Relaxed structures: Fm-3m Ag(111) on C2/c CaAl4O7(11-1)

9 cells of Ag(111) on 1 of CaAl4O7(11-1), with [2-31] along [1-10]; the film is strained by +2.3% and −3.2% in the plane and +0.5% along its normal. The learned potential PET-MAD placed the film on the substrate, for up to three pairs of terminations. DFT then relaxed up to 6 Å on each side of the interface, with the rest of the substrate held and the rest of the film rigid, and the same atoms of each slab alone.

The slab of C2/c CaAl4O7(11-1) alone (32 Al, 8 Ca and 56 O atoms), relaxed in r2SCAN+rVV10:
96
Lattice="7.7944 0 0 -1.4728 8.2568 0 0 0 30.72" pbc="T T F"
O -0.785 6.579 6.539
Ca 6.793 4.401 7.05
Ca 0.949 7.727 7.149
O 1.423 4.247 7.188
O 5.956 0.109 7.303
O 4.483 2.694 7.427
Al 5.707 7.156 7.602
Al 2.758 3.06 7.663
O 1.884 1.559 7.776
O 5.058 5.545 7.959
Al 5.45 1.45 8.281
Al 1.427 4.997 8.795
O 7.008 2.256 8.939
O 1.77 6.695 8.948
O -1.093 7.832 8.948
Al 0.734 1.274 9.074
O 2.811 3.996 9.24
Al 4.334 4.877 9.346
O 4.642 0.852 9.72
O -0.057 4.803 9.664
Al 2.773 7.487 10.155
Al 6.846 3.452 10.31
O 5.152 3.726 10.335
O 4.04 6.265 10.443
O 1.455 1.611 10.641
Ca -0.333 6.915 10.91
Ca 3.673 2.213 11.355
O 1.837 7.599 11.642
O -0.519 2.957 11.967
Al 4.377 5.556 12.021
Al 0.701 1.672 12.226
O 6.117 5.414 12.185
O 3.334 4.252 12.445
O 0.119 0.062 12.495
Al 6.933 4.234 13.194
O 4.054 6.855 13.23
Al 2.537 7.807 13.242
O 4.503 1.224 13.466
O 1.721 2.277 13.508
Al 2.214 3.951 13.732
O 0.697 4.902 13.743
Al 5.613 7.524 13.78
O 6.105 3.439 14.479
O 1.417 7.506 14.528
Al 5.523 1.829 14.747
O 6.429 6.344 14.788
O 6.743 0.544 15.007
Al 0.374 6.202 14.953
O 2.892 4.173 15.325
Ca 2.464 1.313 15.523
Ca 5.044 4.79 16.053
O 4.615 1.931 16.251
O 0.765 5.559 16.569
Al 5.661 8.159 16.623
Al 1.984 4.274 16.829
O -0.393 8.016 16.788
O 4.618 6.854 17.048
O 1.403 2.665 17.097
O 6.811 1.201 17.833
Al 5.294 2.153 17.845
Al 0.422 6.837 17.797
O 5.787 3.827 18.069
O 3.005 4.879 18.11
Al 3.498 6.554 18.334
O 1.981 7.505 18.346
Al 0.575 1.87 18.382
O -0.432 6.035 19.067
O 4.222 1.823 19.163
O 1.401 0.673 19.369
Al 6.811 4.418 19.359
Al 3.138 0.553 19.613
O 0.285 3.174 19.592
O 4.167 6.73 19.917
Ca 3.761 3.93 20.096
Ca 6.294 7.43 20.549
O 5.922 4.434 20.887
Al 0.734 2.617 21.226
O 2.457 2.322 21.293
O 2.082 8.16 21.258
Al 3.287 6.813 21.44
O 7.447 1.316 21.62
O 2.781 5.207 21.773
O 0.44 3.882 22.411
Al 6.711 4.807 22.423
O -0.639 6.494 22.395
Al 3.102 1.237 22.487
Al 6.14 0.855 22.551
O 4.441 7.464 22.55
O 4.775 1.798 23.032
Al 1.897 4.605 23.181
Al 0.452 7.094 23.561
O 2.141 0.496 23.671
Al 4.504 3.37 23.799
O 5.824 4.355 23.829
O 2.854 3.381 23.959
O 1.431 5.904 24.204

The strained slab of Fm-3m Ag(111) alone (45 Ag atoms), relaxed in r2SCAN+rVV10:
45
Lattice="7.7944 0 0 -1.4728 8.2568 0 0 0 23.04" pbc="T T F"
Ag 3.639 0.21 6.797
Ag 0.878 1.127 6.797
Ag 5.91 2.045 6.797
Ag 3.148 2.962 6.797
Ag 0.387 3.879 6.797
Ag 5.419 4.797 6.797
Ag 2.658 5.714 6.797
Ag -0.104 6.632 6.797
Ag 4.928 7.549 6.797
Ag 5.262 0.507 9.168
Ag 2.501 1.425 9.168
Ag -0.261 2.342 9.168
Ag 4.771 3.26 9.168
Ag 2.01 4.177 9.168
Ag -0.752 5.095 9.168
Ag 4.28 6.012 9.168
Ag 1.519 6.929 9.168
Ag -1.243 7.847 9.168
Ag 6.879 0.809 11.518
Ag 4.117 1.726 11.518
Ag 1.356 2.644 11.518
Ag 6.388 3.561 11.518
Ag 3.626 4.479 11.518
Ag 0.865 5.396 11.518
Ag 5.897 6.314 11.518
Ag 3.135 7.231 11.518
Ag 0.374 8.148 11.518
Ag 3.466 0.191 13.87
Ag 0.705 1.109 13.87
Ag 5.737 2.026 13.87
Ag 2.975 2.943 13.87
Ag 0.214 3.861 13.87
Ag 5.246 4.778 13.87
Ag 2.485 5.696 13.87
Ag -0.277 6.613 13.87
Ag 4.755 7.53 13.87
Ag 5.087 0.491 16.243
Ag 2.325 1.408 16.243
Ag 7.357 2.325 16.243
Ag 4.596 3.243 16.243
Ag 1.834 4.16 16.243
Ag 6.866 5.078 16.243
Ag 4.105 5.995 16.243
Ag 1.343 6.913 16.243
Ag 6.375 7.83 16.243

The interface (45 Ag, 32 Al, 8 Ca and 56 O atoms), relaxed in r2SCAN+rVV10:
141
Lattice="7.7944 0 0 -1.4728 8.2568 0 0 0 43.2" pbc="T T F"
O 1.277 4.277 7.179
Ca 6.78 3.909 7.373
O 5.773 0.108 7.48
O 4.442 2.795 7.612
Al 2.629 3.073 7.696
O 1.761 1.622 7.825
O 5.203 5.51 7.98
Al 5.303 7.218 8.186
Al 5.264 1.45 8.449
Al 1.33 5.114 8.751
O 6.93 2.191 9.015
Al 0.748 1.224 9.131
O 2.729 4.112 9.192
O 1.563 6.747 9.16
O -1.252 7.814 9.178
Al 4.316 4.798 9.333
O -0.164 4.726 9.591
O 4.625 0.835 9.93
Al 2.687 7.456 10.238
Al 6.808 3.41 10.375
O 5.104 3.694 10.391
O 4.064 6.261 10.408
O 1.458 1.602 10.703
Ca -0.274 6.87 10.976
Ca 3.638 2.191 11.479
O 1.815 7.55 11.751
O -0.499 2.969 12.009
Al 4.383 5.557 12.066
O 6.117 5.414 12.24
Al 0.701 1.672 12.281
O 0.119 0.062 12.549
O 3.334 4.252 12.5
Al 6.933 4.234 13.248
O 4.054 6.855 13.285
Al 2.537 7.807 13.297
O 4.503 1.224 13.521
O 1.721 2.277 13.562
Al 2.214 3.951 13.786
O 0.697 4.902 13.798
Al 5.613 7.524 13.834
O 6.105 3.439 14.533
O 1.417 7.506 14.583
Al 5.523 1.829 14.802
O 6.429 6.344 14.843
Al 0.374 6.202 15.007
O 6.743 0.544 15.062
O 2.892 4.173 15.379
Ca 2.464 1.313 15.577
Ca 5.044 4.79 16.108
O 4.615 1.931 16.306
O 0.765 5.559 16.623
Al 5.661 8.159 16.678
O -0.393 8.016 16.842
Al 1.984 4.274 16.883
O 4.618 6.854 17.102
O 1.403 2.665 17.152
O 6.811 1.201 17.887
Al 5.294 2.153 17.899
Al 0.422 6.837 17.851
O 5.787 3.827 18.123
O 3.005 4.879 18.165
Al 0.575 1.87 18.437
Al 3.498 6.554 18.388
O 1.981 7.505 18.4
O -0.406 6.041 19.136
O 4.173 1.852 19.185
Al 6.81 4.441 19.422
O 1.373 0.703 19.48
Al 3.121 0.552 19.608
O 0.23 3.136 19.686
O 4.264 6.771 19.912
Ca 3.816 3.915 20.158
Ca 6.335 7.411 20.814
O 5.977 4.512 20.979
O 2.078 8.109 21.196
Al 0.72 2.567 21.287
O 2.453 2.319 21.424
Al 3.35 6.864 21.397
O 2.759 5.264 21.64
O -0.222 1.331 22.083
Al 3.248 1.114 22.411
O 4.489 7.424 22.534
O 0.503 3.881 22.556
Al 6.686 4.769 22.573
O -0.596 6.432 22.733
O 4.767 1.683 23.107
Al 2.04 4.72 23.095
Al 6.287 0.716 23.162
O 2.259 0.478 23.69
O 5.782 4.169 23.91
O 2.84 3.437 23.997
Al 0.393 7.076 23.995
Ca 0.855 2.154 24.181
Al 4.528 3.061 24.229
O 1.728 6.001 24.227
O 6.885 0.938 24.794
Ag 5.663 2.087 26.524
Ag 5.282 4.837 26.483
Ag 2.458 5.785 26.461
Ag 4.73 7.578 26.459
Ag 3.397 0.278 26.552
Ag 2.979 3.026 26.649
Ag -0.337 6.667 26.593
Ag 0.199 3.927 26.736
Ag 0.713 1.121 26.845
Ag 4.056 6.053 28.825
Ag 5.07 0.535 28.905
Ag 4.605 3.31 28.945
Ag 1.318 6.98 28.926
Ag 2.339 1.479 29.019
Ag 7.316 2.381 29.003
Ag 1.828 4.247 28.971
Ag 6.824 5.148 28.983
Ag 6.303 7.855 29.014
Ag 6.682 0.853 31.312
Ag 3.92 1.771 31.312
Ag 1.158 2.688 31.312
Ag 6.191 3.605 31.312
Ag 3.429 4.523 31.312
Ag 0.667 5.44 31.312
Ag 5.7 6.358 31.312
Ag 2.938 7.275 31.312
Ag 0.176 8.193 31.312
Ag 3.269 0.235 33.663
Ag 0.507 1.153 33.663
Ag 5.54 2.07 33.663
Ag 2.778 2.987 33.663
Ag 0.016 3.905 33.663
Ag 5.049 4.822 33.663
Ag 2.287 5.74 33.663
Ag -0.475 6.657 33.663
Ag 4.558 7.575 33.663
Ag 4.889 0.535 36.036
Ag 2.127 1.452 36.036
Ag 7.16 2.37 36.036
Ag 4.398 3.287 36.036
Ag 1.636 4.205 36.036
Ag 6.669 5.122 36.036
Ag 3.907 6.039 36.036
Ag 1.145 6.957 36.036
Ag 6.178 7.874 36.036

The slab of C2/c CaAl4O7(11-1) alone (32 Al, 8 Ca and 56 O atoms), relaxed in r2SCAN+rVV10:
96
Lattice="7.7944 0 0 -1.4728 8.2568 0 0 0 30.72" pbc="T T F"
O 1.277 4.277 6.7
Ca 6.78 3.909 6.894
O 5.773 0.108 7.001
O 4.442 2.795 7.133
Al 2.629 3.073 7.216
O 1.761 1.622 7.346
O 5.203 5.51 7.5
Al 5.303 7.218 7.707
Al 5.264 1.45 7.969
Al 1.33 5.114 8.271
O 6.93 2.191 8.536
Al 0.748 1.224 8.651
O 2.729 4.112 8.712
O 1.563 6.747 8.681
O -1.252 7.814 8.699
Al 4.316 4.798 8.853
O -0.164 4.726 9.112
O 4.625 0.835 9.451
Al 2.687 7.456 9.758
Al 6.808 3.41 9.895
O 5.104 3.694 9.912
O 4.064 6.261 9.929
O 1.458 1.602 10.223
Ca -0.274 6.87 10.496
Ca 3.638 2.191 10.999
O 1.815 7.55 11.272
O -0.499 2.969 11.53
Al 4.383 5.557 11.586
Al 0.701 1.672 11.802
O 6.117 5.414 11.76
O 3.334 4.252 12.02
O 0.119 0.062 12.07
Al 6.933 4.234 12.769
O 4.054 6.855 12.806
Al 2.537 7.807 12.817
O 4.503 1.224 13.041
O 1.721 2.277 13.083
Al 2.214 3.951 13.307
O 0.697 4.902 13.318
Al 5.613 7.524 13.355
O 6.105 3.439 14.054
O 1.417 7.506 14.104
Al 5.523 1.829 14.322
O 6.429 6.344 14.364
Al 0.374 6.202 14.528
O 6.743 0.544 14.582
O 2.892 4.173 14.9
Ca 2.464 1.313 15.098
Ca 5.044 4.79 15.628
O 4.615 1.931 15.827
O 0.765 5.559 16.144
Al 5.661 8.159 16.198
Al 1.984 4.274 16.404
O -0.393 8.016 16.363
O 4.618 6.854 16.623
O 1.403 2.665 16.672
O 6.811 1.201 17.408
Al 5.294 2.153 17.42
Al 0.422 6.837 17.372
O 5.787 3.827 17.644
O 3.005 4.879 17.685
Al 3.498 6.554 17.909
O 1.981 7.505 17.921
Al 0.575 1.87 17.957
O 4.173 1.852 18.706
O -0.406 6.041 18.657
O 1.373 0.666 18.947
Al 6.819 4.445 18.925
Al 3.111 0.549 19.134
O 0.219 3.139 19.194
O 4.22 6.806 19.453
Ca 3.874 3.911 19.73
Ca 6.304 7.492 20.227
O 6.055 4.503 20.503
O 2.397 2.409 20.808
Al 0.697 2.699 20.834
O 1.968 8.101 20.792
Al 3.344 6.902 20.963
O 2.87 5.27 21.272
O -0.122 1.377 21.615
Al 3.192 1.314 21.867
O 4.78 2 22
O -0.507 6.547 22.023
O 4.452 7.617 22.05
Al 6.759 4.883 22.077
O 0.574 3.914 22.194
Al 6.175 0.991 22.449
Al 2.237 4.655 22.76
Al 0.743 7.146 22.991
O 2.305 0.593 23.215
O 5.738 4.496 23.379
Al 4.88 3.04 23.5
O 3.067 3.308 23.582
O 1.727 6 23.725
Ca 0.726 2.185 23.831
O 6.232 1.842 24.011

The interface (45 Ag, 32 Al, 8 Ca and 56 O atoms), relaxed in r2SCAN+rVV10:
141
Lattice="7.7944 0 0 -1.4728 8.2568 0 0 0 43.2" pbc="T T F"
O 6.026 0.185 7.036
O 4.657 2.745 7.277
O 1.674 1.76 7.39
Al 2.997 2.747 7.399
O 5.372 5.603 7.553
Al 5.573 7.266 7.654
Al 5.597 1.502 8.055
O 2.724 4.308 8.185
Al 4.402 4.862 8.733
Al 1.361 5.25 8.668
O 1.58 6.902 8.679
Al 0.794 1.302 8.801
O 7.06 2.226 8.812
O -1.127 7.874 8.813
O 4.705 0.909 9.456
O 0.05 4.788 9.594
Al 2.745 7.548 9.78
O 5.044 3.791 9.945
Al 6.768 3.491 10.002
O 3.957 6.208 9.957
O 1.581 1.663 10.34
Ca -0.261 6.936 10.659
Ca 3.731 2.172 11.141
O 1.866 7.63 11.305
O 7.223 2.93 11.632
Al 4.371 5.55 11.602
Al 0.689 1.679 11.867
O 6.109 5.432 11.852
O 0.119 0.062 12.14
O 3.279 4.287 12.056
Al 6.933 4.234 12.839
O 4.054 6.855 12.876
Al 2.537 7.807 12.887
O 4.503 1.224 13.111
O 1.721 2.277 13.153
Al 2.214 3.951 13.377
O 0.697 4.902 13.388
Al 5.613 7.524 13.425
O 6.105 3.439 14.124
O 1.417 7.506 14.174
Al 5.523 1.829 14.392
O 6.429 6.344 14.434
Al 0.374 6.202 14.598
O 6.743 0.544 14.652
O 2.892 4.173 14.97
Ca 2.464 1.313 15.168
Ca 5.044 4.79 15.698
O 4.615 1.931 15.896
O 0.765 5.559 16.214
Al 5.661 8.159 16.268
O -0.393 8.016 16.433
Al 1.984 4.274 16.474
O 1.403 2.665 16.742
O 4.618 6.854 16.693
Al 0.422 6.837 17.442
O 6.811 1.201 17.478
Al 5.294 2.153 17.49
O 5.787 3.827 17.714
O 3.005 4.879 17.755
Al 0.575 1.87 18.027
Al 3.498 6.554 17.979
O 1.981 7.505 17.991
O -0.406 6.041 18.727
O 4.173 1.852 18.776
O 1.391 0.69 19.036
Al 6.807 4.432 18.995
Al 3.131 0.547 19.201
O 0.233 3.147 19.255
O 4.202 6.756 19.577
Ca 3.831 3.892 19.88
Ca 6.382 7.433 20.326
O 6.039 4.503 20.569
O 2.008 8.101 20.776
O 2.364 2.374 20.902
Al 0.668 2.635 20.904
Al 3.27 6.878 21.064
O 2.83 5.268 21.5
O -0.212 1.283 21.564
Al 3.192 1.226 21.889
O 4.716 2.085 22.026
Al 6.749 4.805 22.144
O 0.481 3.832 22.271
O -0.64 6.495 22.289
O 4.284 7.644 22.276
Al 6.102 1.084 22.448
Al 2.043 4.622 22.923
O 2.467 0.504 23.253
O 5.569 4.521 23.398
Al 4.736 3.012 23.637
Al 0.359 7.163 23.619
O 2.966 3.323 23.72
O 1.553 5.926 23.979
Ca 0.814 1.804 24.101
O 6.121 1.834 24.055
Ca 5.052 6.577 24.108
O -0.912 7.698 24.746
Ag 2.183 5.477 26.523
Ag 5.474 1.771 26.653
Ag 2.696 2.723 26.71
Ag -0.058 3.592 26.782
Ag 4.939 4.513 26.753
Ag -0.6 6.327 26.753
Ag 1.754 8.248 26.782
Ag 0.434 0.828 26.898
Ag 4.402 7.26 26.951
Ag 2.057 1.174 29.146
Ag 7.052 2.069 29.132
Ag 4.32 2.983 29.099
Ag 1.556 3.931 29.093
Ag 6.578 4.835 29.114
Ag 3.774 5.708 29.147
Ag 1.058 6.657 29.057
Ag 4.798 0.261 29.163
Ag 6.099 7.568 29.177
Ag 6.418 0.541 31.479
Ag 3.656 1.458 31.479
Ag 0.894 2.375 31.479
Ag 5.927 3.293 31.479
Ag 3.165 4.21 31.479
Ag 0.403 5.128 31.479
Ag 5.436 6.045 31.479
Ag 2.674 6.963 31.479
Ag -0.088 7.88 31.479
Ag 0.243 0.84 33.83
Ag 5.276 1.757 33.83
Ag 2.514 2.675 33.83
Ag -0.248 3.592 33.83
Ag 4.785 4.51 33.83
Ag 2.023 5.427 33.83
Ag -0.739 6.345 33.83
Ag 4.294 7.262 33.83
Ag 1.532 8.179 33.83
Ag 4.625 0.222 36.203
Ag 1.863 1.14 36.203
Ag 6.896 2.057 36.203
Ag 4.134 2.975 36.203
Ag 1.372 3.892 36.203
Ag 6.405 4.809 36.203
Ag 3.643 5.727 36.203
Ag 0.881 6.644 36.203
Ag 5.914 7.562 36.203

The slab of C2/c CaAl4O7(11-1) alone (32 Al, 8 Ca and 56 O atoms), relaxed in r2SCAN+rVV10:
96
Lattice="7.7944 0 0 -1.4728 8.2568 0 0 0 30.72" pbc="T T F"
O 6.026 0.185 6.537
O 4.657 2.745 6.779
O 1.674 1.76 6.891
Al 2.997 2.747 6.9
O 5.372 5.603 7.054
Al 5.573 7.266 7.155
Al 5.597 1.502 7.556
O 2.724 4.308 7.686
Al 4.402 4.862 8.234
Al 1.361 5.25 8.169
O 1.58 6.902 8.18
Al 0.794 1.302 8.302
O 7.06 2.226 8.313
O -1.127 7.874 8.314
O 4.705 0.909 8.957
O 0.05 4.788 9.095
Al 2.745 7.548 9.281
O 5.044 3.791 9.446
Al 6.768 3.491 9.503
O 3.957 6.208 9.458
O 1.581 1.663 9.841
Ca -0.261 6.936 10.16
Ca 3.731 2.172 10.642
O 1.866 7.63 10.806
O 7.223 2.93 11.133
Al 4.371 5.55 11.103
Al 0.689 1.679 11.368
O 6.109 5.432 11.353
O 0.119 0.062 11.641
O 3.279 4.287 11.556
Al 6.933 4.234 12.34
O 4.054 6.855 12.377
Al 2.537 7.807 12.388
O 4.503 1.224 12.612
O 1.721 2.277 12.654
Al 2.214 3.951 12.878
O 0.697 4.902 12.889
Al 5.613 7.524 12.926
O 6.105 3.439 13.625
O 1.417 7.506 13.675
Al 5.523 1.829 13.893
O 6.429 6.344 13.934
Al 0.374 6.202 14.099
O 6.743 0.544 14.153
O 2.892 4.173 14.471
Ca 2.464 1.313 14.669
Ca 5.044 4.79 15.199
O 4.615 1.931 15.398
O 0.765 5.559 15.715
Al 5.661 8.159 15.769
O -0.393 8.016 15.934
Al 1.984 4.274 15.975
O 1.403 2.665 16.243
O 4.618 6.854 16.194
Al 0.422 6.837 16.943
O 6.811 1.201 16.979
Al 5.294 2.153 16.991
O 5.787 3.827 17.215
O 3.005 4.879 17.256
Al 0.575 1.87 17.528
Al 3.498 6.554 17.48
O 1.981 7.505 17.492
O -0.406 6.041 18.227
O 4.173 1.852 18.277
O 1.391 0.69 18.537
Al 6.807 4.432 18.496
Al 3.131 0.547 18.701
O 0.233 3.147 18.756
O 4.196 6.764 19.081
Ca 3.831 3.889 19.377
Ca 6.374 7.452 19.807
O 6.046 4.494 20.08
O 1.995 8.098 20.281
O 2.356 2.383 20.399
Al 0.664 2.656 20.416
Al 3.262 6.878 20.57
O 2.862 5.259 21.01
O -0.221 1.302 21.068
Al 3.174 1.228 21.381
O 4.699 2.108 21.482
Al 6.772 4.834 21.642
O 0.495 3.856 21.778
O -0.663 6.531 21.762
O 4.261 7.669 21.781
Al 6.085 1.11 21.933
Al 2.051 4.657 22.447
O 2.453 0.556 22.768
O 5.616 4.557 22.936
Al 4.747 3.053 23.051
Al 0.322 7.204 23.115
O 3.023 3.411 23.29
O 1.532 5.988 23.431
O 6.085 1.873 23.535
Ca 5.082 6.633 23.581
Ca 0.717 1.694 23.668
O -0.987 7.783 24.166
